Relaxed surfaces of TaVO4 (I41md)

Miller indices refer to the conventional cell with roughly a = 6.6 Å, c = 6.1 Å. A slab's termination, or an adsorbate's site, needn't be the most stable one. Unless it was free, the lattice is the bulk crystal's, which may come from another functional.

A (100) slab (24 O, 6 Ta and 6 V atoms, net moment 12 μB), relaxed in r2SCAN+U:
36
Lattice="6.0909 0 0 0 6.6136 0 0 0 24.1707" pbc="T T F"
O 1.512 0.004 6.255
O 4.58 0.003 6.309
Ta 0.03 0.003 7.344
O 2.991 2.07 7.334
O 2.983 4.554 7.35
V 3.031 0.005 7.424
O 0.055 2.066 7.374
O 0.053 4.544 7.354
V 4.544 3.31 7.568
Ta 1.566 3.31 7.707
O 4.575 -0.001 8.867
O 1.485 6.61 8.85
O 4.56 3.309 9.468
O 1.578 3.306 9.567
O 3.082 1.353 10.832
O 6.053 1.353 10.833
Ta 3.212 3.303 10.836
V 6.088 3.299 10.836
O 3.084 5.259 10.833
O 6.053 5.253 10.835
V 1.513 6.612 10.833
Ta 4.658 6.605 10.834
O 1.58 3.305 12.106
O 4.559 3.308 12.205
O 4.574 0.001 12.799
O 1.485 6.613 12.817
Ta 1.567 3.311 13.966
V 4.545 3.312 14.106
V 3.032 0.006 14.244
Ta 0.032 0.004 14.323
O 0.055 2.068 14.3
O 2.991 2.072 14.341
O 0.053 4.545 14.317
O 2.983 4.555 14.323
O 1.513 0.004 15.412
O 4.58 0.003 15.357

A (100) slab with OH added as an adsorbate (1 H, 25 O, 6 Ta and 6 V atoms, net moment 11 μB), relaxed in r2SCAN+U with the first 12 atoms held:
38
Lattice="6.0909 0 0 0 6.6136 0 0 0 24.1707" pbc="T T F"
O 1.512 0.004 6.255
O 4.58 0.003 6.309
Ta 0.03 0.003 7.344
O 2.991 2.07 7.334
O 2.983 4.554 7.35
V 3.031 0.005 7.424
O 0.055 2.066 7.374
O 0.053 4.544 7.354
V 4.544 3.31 7.568
Ta 1.566 3.31 7.707
O 4.575 -0.001 8.867
O 1.485 6.61 8.85
O 4.555 3.307 9.475
O 1.579 3.306 9.56
O 3.081 1.34 10.838
O 6.049 1.346 10.83
V 6.09 3.304 10.834
O 3.081 5.273 10.838
O 6.049 5.265 10.83
V 1.514 6.613 10.758
Ta 4.64 6.611 10.819
Ta 3.25 3.306 10.904
O 1.581 3.31 12.101
O 4.568 3.306 12.219
O 1.469 6.609 12.797
O 4.587 6.61 12.834
Ta 1.568 3.317 13.965
Ta 0.149 0.003 14.17
O 0.076 2.036 14.227
O 2.915 2.013 14.328
O 0.116 4.604 14.327
O 2.972 4.609 14.262
V 3.153 0.009 14.366
V 4.559 3.318 14.43
O 4.541 0.027 15.336
O 1.591 0.018 15.362
O 4.65 3.264 16.231
H 4.067 2.644 16.687

A (100) slab with O added as an adsorbate (25 O, 6 Ta and 6 V atoms, net moment 10 μB), relaxed in r2SCAN+U with the first 12 atoms held:
37
Lattice="6.0909 0 0 0 6.6136 0 0 0 24.1707" pbc="T T F"
O 1.512 0.004 6.255
O 4.58 0.003 6.309
Ta 0.03 0.003 7.344
O 2.991 2.07 7.334
O 2.983 4.554 7.35
V 3.031 0.005 7.424
O 0.055 2.066 7.374
O 0.053 4.544 7.354
V 4.544 3.31 7.568
Ta 1.566 3.31 7.707
O 4.575 -0.001 8.867
O 1.485 6.61 8.85
O 4.551 3.304 9.475
O 1.579 3.31 9.56
V 1.519 0.001 10.79
O 6.045 1.346 10.833
V 6.089 3.296 10.825
O 6.058 5.272 10.836
Ta 4.644 6.603 10.789
O 3.08 1.332 10.853
Ta 3.259 3.301 10.924
O 3.095 5.273 10.855
O 1.58 3.314 12.115
O 4.592 3.305 12.199
O 1.466 0.005 12.842
O 4.602 6.613 12.83
Ta 1.559 3.317 13.974
Ta 6.074 0.011 14.185
O 0.074 2.047 14.334
O 2.954 2.047 14.322
O 0.064 4.589 14.337
O 2.953 4.59 14.329
V 2.99 0.004 14.365
V 4.547 3.318 14.698
O 4.507 0.032 15.312
O 1.563 0.008 15.359
O 4.562 3.312 16.259

A (100) slab with O added as an adsorbate (25 O, 6 Ta and 6 V atoms, net moment 10 μB), relaxed in r2SCAN+U with the first 12 atoms held:
37
Lattice="6.0909 0 0 0 6.6136 0 0 0 24.1707" pbc="T T F"
O 1.512 0.004 6.255
O 4.58 0.003 6.309
Ta 0.03 0.003 7.344
O 2.991 2.07 7.334
O 2.983 4.554 7.35
V 3.031 0.005 7.424
O 0.055 2.066 7.374
O 0.053 4.544 7.354
V 4.544 3.31 7.568
Ta 1.566 3.31 7.707
O 4.575 -0.001 8.867
O 1.485 6.61 8.85
O 4.555 3.308 9.473
O 1.579 3.307 9.559
O 3.082 1.338 10.845
O 6.053 1.343 10.828
V 0.002 3.304 10.83
O 3.083 5.276 10.848
O 6.053 5.268 10.829
V 1.517 6.613 10.755
Ta 4.641 6.611 10.815
Ta 3.262 3.305 10.913
O 1.583 3.306 12.117
O 4.59 3.306 12.193
O 1.468 0.002 12.809
O 4.599 0.001 12.842
Ta 1.579 3.306 13.973
Ta 0.141 0 14.174
O 0.082 2.038 14.318
O 2.975 2.026 14.306
O 0.083 4.577 14.316
O 2.974 4.587 14.305
V 3.156 0 14.374
V 4.566 3.307 14.657
O 4.543 -0.001 15.342
O 1.596 0.001 15.358
O 4.571 3.308 16.22

A (100) slab with O2H added as an adsorbate (1 H, 26 O, 6 Ta and 6 V atoms, net moment 11 μB), relaxed in r2SCAN+U with the first 12 atoms held:
39
Lattice="6.0909 0 0 0 6.6136 0 0 0 24.1707" pbc="T T F"
O 1.512 0.004 6.255
O 4.58 0.003 6.309
Ta 0.03 0.003 7.344
O 2.991 2.07 7.334
O 2.983 4.554 7.35
V 3.031 0.005 7.424
O 0.055 2.066 7.374
O 0.053 4.544 7.354
V 4.544 3.31 7.568
Ta 1.566 3.31 7.707
O 4.575 -0.001 8.867
O 1.485 6.61 8.85
O 4.557 3.298 9.481
O 1.581 3.305 9.56
O 3.076 1.328 10.841
O 6.043 1.345 10.833
V 6.09 3.293 10.837
O 3.094 5.264 10.84
O 6.059 5.264 10.825
V 1.517 6.61 10.758
Ta 4.642 6.599 10.813
Ta 3.257 3.296 10.917
O 1.578 3.315 12.092
O 4.563 3.297 12.242
O 1.475 6.608 12.792
O 4.604 6.597 12.83
Ta 1.586 3.26 13.956
O 2.971 1.97 14.168
O 0.1 4.579 14.227
Ta 0.147 6.592 14.165
V 3.144 6.594 14.338
O 0.127 2.014 14.353
O 2.922 4.578 14.356
V 4.567 3.315 14.502
O 4.54 6.602 15.318
O 1.605 6.594 15.352
O 4.212 2.731 16.287
O 4.83 4.023 16.428
H 4.094 4.62 16.65

A (100) slab with O2H added as an adsorbate (1 H, 26 O, 6 Ta and 6 V atoms, net moment 11 μB), relaxed in r2SCAN+U with the first 12 atoms held:
39
Lattice="6.0909 0 0 0 6.6136 0 0 0 24.1707" pbc="T T F"
O 1.512 0.004 6.255
O 4.58 0.003 6.309
Ta 0.03 0.003 7.344
O 2.991 2.07 7.334
O 2.983 4.554 7.35
V 3.031 0.005 7.424
O 0.055 2.066 7.374
O 0.053 4.544 7.354
V 4.544 3.31 7.568
Ta 1.566 3.31 7.707
O 4.575 -0.001 8.867
O 1.485 6.61 8.85
O 4.565 3.31 9.486
O 1.563 3.31 9.564
V 1.531 0.002 10.748
Ta 4.641 0 10.808
O 3.088 1.34 10.799
O 6.056 1.346 10.849
O 3.086 5.274 10.813
V 0.008 3.307 10.881
Ta 3.216 3.306 10.897
O 6.058 5.27 10.852
O 1.619 3.289 12.157
O 4.523 3.304 12.226
O 1.566 0.016 12.773
O 4.547 0.011 12.815
O 0.075 4.613 13.97
O 0.089 1.984 14.087
Ta 1.6 3.29 14.073
Ta 0.165 6.598 14.054
V 4.671 3.302 14.309
O 3.009 2.012 14.36
O 2.991 4.583 14.356
V 3.171 6.599 14.376
O 1.546 6.561 15.332
O 4.578 6.59 15.311
O 5.209 3.445 16.09
O 0.61 3.402 16.174
H 0.77 4.233 16.651

A (100) slab with OH added as an adsorbate (1 H, 25 O, 6 Ta and 6 V atoms, net moment 11 μB), relaxed in r2SCAN+U with the first 12 atoms held:
38
Lattice="6.0909 0 0 0 6.6136 0 0 0 24.1707" pbc="T T F"
O 1.512 0.004 6.255
O 4.58 0.003 6.309
Ta 0.03 0.003 7.344
O 2.991 2.07 7.334
O 2.983 4.554 7.35
V 3.031 0.005 7.424
O 0.055 2.066 7.374
O 0.053 4.544 7.354
V 4.544 3.31 7.568
Ta 1.566 3.31 7.707
O 4.575 -0.001 8.867
O 1.485 6.61 8.85
O 4.519 3.303 9.492
O 1.573 3.302 9.564
O 3.1 1.333 10.844
O 6.058 1.337 10.84
O 3.09 5.275 10.827
O 6.063 5.261 10.826
V 1.528 6.608 10.751
Ta 4.655 6.6 10.8
V 0.011 3.296 10.865
Ta 3.107 3.3 10.932
O 1.593 3.297 12.191
O 4.581 3.34 12.168
O 1.517 6.591 12.773
O 4.605 6.586 12.823
V 4.617 3.317 14.017
Ta 0.201 0.021 14.118
O 0.047 2.013 14.147
O 3.109 2.025 14.189
V 3.238 0.019 14.324
Ta 1.634 3.318 14.327
O 0.057 4.595 14.257
O 3.053 4.624 14.274
O 4.577 0.025 15.339
O 1.619 0.063 15.333
O 1.535 3.107 16.203
H 1.505 2.282 16.697

A (100) slab with O added as an adsorbate (25 O, 6 Ta and 6 V atoms, net moment 10 μB), relaxed in r2SCAN+U with the first 12 atoms held:
37
Lattice="6.0909 0 0 0 6.6136 0 0 0 24.1707" pbc="T T F"
O 1.512 0.004 6.255
O 4.58 0.003 6.309
Ta 0.03 0.003 7.344
O 2.991 2.07 7.334
O 2.983 4.554 7.35
V 3.031 0.005 7.424
O 0.055 2.066 7.374
O 0.053 4.544 7.354
V 4.544 3.31 7.568
Ta 1.566 3.31 7.707
O 4.575 -0.001 8.867
O 1.485 6.61 8.85
O 4.515 3.307 9.478
O 1.573 3.307 9.55
O 3.1 1.335 10.846
O 6.056 1.339 10.824
V 6.077 3.305 10.827
O 3.098 5.279 10.847
O 6.052 5.269 10.823
V 1.523 6.613 10.774
Ta 4.65 6.612 10.817
Ta 3.038 3.305 10.975
O 1.542 3.307 12.098
O 4.585 3.306 12.191
O 4.608 0.001 12.836
O 1.479 6.611 12.768
V 4.598 3.306 13.972
Ta 0.193 0 14.155
O 0.006 2.032 14.264
O 3.161 2.044 14.27
O 0.005 4.582 14.265
O 3.162 4.57 14.27
V 3.258 0.001 14.361
Ta 1.605 3.308 14.64
O 1.652 0 15.314
O 4.597 0.001 15.359
O 1.57 3.307 16.346

A (100) slab with O2H added as an adsorbate (1 H, 26 O, 6 Ta and 6 V atoms, net moment 11 μB), relaxed in r2SCAN+U with the first 12 atoms held:
39
Lattice="6.0909 0 0 0 6.6136 0 0 0 24.1707" pbc="T T F"
O 1.512 0.004 6.255
O 4.58 0.003 6.309
Ta 0.03 0.003 7.344
O 2.991 2.07 7.334
O 2.983 4.554 7.35
V 3.031 0.005 7.424
O 0.055 2.066 7.374
O 0.053 4.544 7.354
V 4.544 3.31 7.568
Ta 1.566 3.31 7.707
O 4.575 -0.001 8.867
O 1.485 6.61 8.85
O 4.517 3.318 9.496
O 1.572 3.323 9.566
V 1.53 0.008 10.752
O 3.088 1.339 10.815
O 6.059 1.346 10.811
Ta 4.653 6.605 10.792
V 0.01 3.293 10.869
Ta 3.098 3.303 10.943
O 3.103 5.281 10.853
O 6.067 5.275 10.86
O 1.593 3.293 12.216
O 4.582 3.266 12.157
O 1.547 0.083 12.78
O 4.609 0.064 12.814
V 4.628 3.367 14.008
Ta 0.191 0.059 14.09
O 0.057 4.658 14.131
O 3.123 4.664 14.065
O 0.051 2.046 14.159
V 3.232 0.011 14.297
O 3.063 2.073 14.333
Ta 1.638 3.356 14.349
O 4.564 0.031 15.321
O 1.601 6.546 15.344
O 0.971 3.12 16.194
H 1.626 5.001 16.328
O 2.038 4.094 16.356

A (100) slab with O2H added as an adsorbate (1 H, 26 O, 6 Ta and 6 V atoms, net moment 11 μB), relaxed in r2SCAN+U with the first 12 atoms held:
39
Lattice="6.0909 0 0 0 6.6136 0 0 0 24.1707" pbc="T T F"
O 1.512 0.004 6.255
O 4.58 0.003 6.309
Ta 0.03 0.003 7.344
O 2.991 2.07 7.334
O 2.983 4.554 7.35
V 3.031 0.005 7.424
O 0.055 2.066 7.374
O 0.053 4.544 7.354
V 4.544 3.31 7.568
Ta 1.566 3.31 7.707
O 4.575 -0.001 8.867
O 1.485 6.61 8.85
O 4.514 3.299 9.497
O 1.59 3.305 9.564
O 6.045 1.342 10.811
O 6.06 5.26 10.812
V 1.512 6.61 10.751
Ta 4.651 6.593 10.799
O 3.081 1.329 10.857
V 0.009 3.288 10.857
Ta 3.167 3.295 10.943
O 3.092 5.268 10.85
O 1.562 3.3 12.158
O 4.61 3.298 12.209
O 1.434 -0.001 12.774
O 4.625 6.601 12.812
O 2.995 4.634 14.013
O 3.021 1.961 14.061
V 4.505 3.306 14.135
Ta 1.589 3.272 14.18
Ta 0.175 6.589 14.18
V 3.208 6.59 14.244
O 0.026 2.024 14.336
O 0.025 4.566 14.335
O 1.631 6.596 15.321
O 4.509 6.597 15.319
O 2.177 3.357 16.108
O 3.626 3.331 16.197
H 3.778 4.063 16.813

A (100) slab with O2H added as an adsorbate (1 H, 26 O, 6 Ta and 6 V atoms, net moment 11 μB), relaxed in r2SCAN+U with the first 12 atoms held:
39
Lattice="6.0909 0 0 0 6.6136 0 0 0 24.1707" pbc="T T F"
O 1.512 0.004 6.255
O 4.58 0.003 6.309
Ta 0.03 0.003 7.344
O 2.991 2.07 7.334
O 2.983 4.554 7.35
V 3.031 0.005 7.424
O 0.055 2.066 7.374
O 0.053 4.544 7.354
V 4.544 3.31 7.568
Ta 1.566 3.31 7.707
O 4.575 -0.001 8.867
O 1.485 6.61 8.85
O 4.549 3.309 9.495
O 1.563 3.305 9.566
V 1.539 0 10.744
Ta 4.651 0.002 10.804
O 3.094 1.34 10.805
O 6.063 1.345 10.85
O 3.096 5.275 10.807
O 6.063 5.27 10.85
V 0.012 3.309 10.894
Ta 3.162 3.308 10.905
O 1.615 3.319 12.182
O 4.529 3.3 12.215
O 1.597 0.001 12.756
O 4.565 6.607 12.813
Ta 0.207 0.006 14.038
O 0.074 2.008 13.969
O 0.098 4.643 14.039
V 4.691 3.322 14.133
Ta 1.639 3.31 14.195
O 3.059 2.026 14.331
V 3.221 0.014 14.363
O 3.103 4.586 14.359
O 1.597 0.023 15.302
O 4.621 0.055 15.319
O 0.916 3.216 16.077
O 5.558 3.227 16.163
H 5.403 2.41 16.663

A (100) slab (24 O, 6 Ta and 6 V atoms, net moment 12 μB), relaxed in r2SCAN+U with the first 12 atoms held:
36
Lattice="6.0909 0 0 0 6.6136 0 0 0 24.1707" pbc="T T F"
O 1.512 0.004 6.255
O 4.58 0.003 6.309
Ta 0.03 0.003 7.344
O 2.991 2.07 7.334
O 2.983 4.554 7.35
V 3.031 0.005 7.424
O 0.055 2.066 7.374
O 0.053 4.544 7.354
V 4.544 3.31 7.568
Ta 1.566 3.31 7.707
O 4.575 -0.001 8.867
O 1.485 6.61 8.85
O 4.548 3.307 9.466
O 1.577 3.307 9.563
O 3.084 1.338 10.841
O 6.053 1.346 10.826
V 0.001 3.305 10.829
O 3.085 5.275 10.843
O 6.053 5.265 10.825
V 1.516 6.612 10.77
Ta 4.647 6.612 10.83
Ta 3.232 3.306 10.878
O 1.588 3.307 12.117
O 4.581 3.306 12.178
O 4.613 -0.001 12.849
O 1.47 6.612 12.808
Ta 1.605 3.305 13.986
V 4.594 3.306 14.19
Ta 0.184 6.612 14.213
O 2.96 1.998 14.336
O 2.96 4.613 14.337
O 0.135 2.022 14.376
O 0.135 4.59 14.378
V 3.19 6.613 14.395
O 1.625 0 15.399
O 4.58 0 15.374
